Relaxed structures: LaOCl on PtO2

In the stack, the two sheets are strained by up to about 3% to share a cell.

The stack (Cl16La16O46Pt15), relaxed in r2SCAN+rVV10:
93
Lattice="11.2583 0 0 -0.2158 11.2563 0 0 0 24.234" pbc="T T F"
O 6.513 0.238 7.002
O 3.486 0.994 6.999
O 0.475 1.745 7.009
O 8.72 2.488 7.001
O 5.694 3.249 6.998
O 2.684 3.994 7.01
O 10.928 4.74 7.003
O 7.906 5.501 6.999
O 4.892 6.244 7.01
O 1.879 6.992 7.004
O 10.117 7.748 7
O 7.099 8.496 7.009
O 4.088 9.244 7.004
O 1.066 9.997 7
O 9.307 10.749 7.007
Pt 5.224 1.502 7.938
Pt 7.432 3.753 7.937
Pt 9.643 6.002 7.943
Pt 0.594 8.252 7.945
Pt 8.835 9.004 7.95
Pt 2.802 10.505 7.944
Pt -0.215 11.255 7.949
Pt 8.242 0.75 7.954
Pt 2.208 2.25 7.954
Pt 10.451 3.001 7.954
Pt 4.417 4.502 7.958
Pt 1.401 5.252 7.954
Pt 6.627 6.754 7.955
Pt 3.609 7.503 7.954
Pt 5.817 9.755 7.954
O 1.735 0.499 8.888
O 9.976 1.259 8.904
O 6.953 2.015 8.877
O 3.944 2.752 8.896
O 0.926 3.511 8.904
O 9.158 4.26 8.883
O 6.157 5.008 8.897
O 3.133 5.762 8.902
O 0.112 6.511 8.893
O 8.368 7.26 8.89
O 5.34 8.011 8.903
O 2.325 8.767 8.894
O 10.574 9.507 8.883
O 7.551 10.262 8.904
O 4.534 11.022 8.885
Cl 1.691 1.587 11.838
Cl 4.451 4.393 11.828
Cl 10.091 4.394 11.841
Cl 1.584 7.206 11.827
Cl 7.204 7.205 11.836
Cl 4.342 10.01 11.838
Cl 9.966 10.026 11.845
Cl 7.326 1.571 11.852
La 4.503 1.579 13.272
La 10.133 1.576 13.269
La 1.634 4.391 13.267
La 7.263 4.392 13.272
La 4.397 7.206 13.267
La 10.026 7.204 13.27
La 1.528 10.019 13.27
La 7.157 10.02 13.269
O 0.311 0.17 14.528
O 3.125 0.17 14.537
O 5.939 0.17 14.528
O 8.754 0.17 14.541
O 0.256 2.984 14.539
O 3.07 2.986 14.528
O 5.884 2.986 14.539
O 8.7 2.985 14.528
O 0.202 5.799 14.529
O 3.016 5.8 14.537
O 5.83 5.799 14.528
O 8.646 5.799 14.537
O 0.149 8.612 14.537
O 2.962 8.612 14.528
O 5.778 8.612 14.539
O 8.592 8.612 14.528
La 1.69 1.577 15.797
La 7.318 1.579 15.797
La 4.445 4.394 15.798
La 10.079 4.391 15.796
La 1.581 7.206 15.796
La 7.211 7.205 15.797
La 4.343 10.019 15.796
La 9.972 10.019 15.797
Cl 4.506 1.578 17.235
Cl 10.135 1.578 17.236
Cl 1.637 4.392 17.236
Cl 7.266 4.392 17.235
Cl 4.398 7.206 17.236
Cl 10.027 7.206 17.236
Cl 1.529 10.02 17.236
Cl 7.159 10.02 17.236
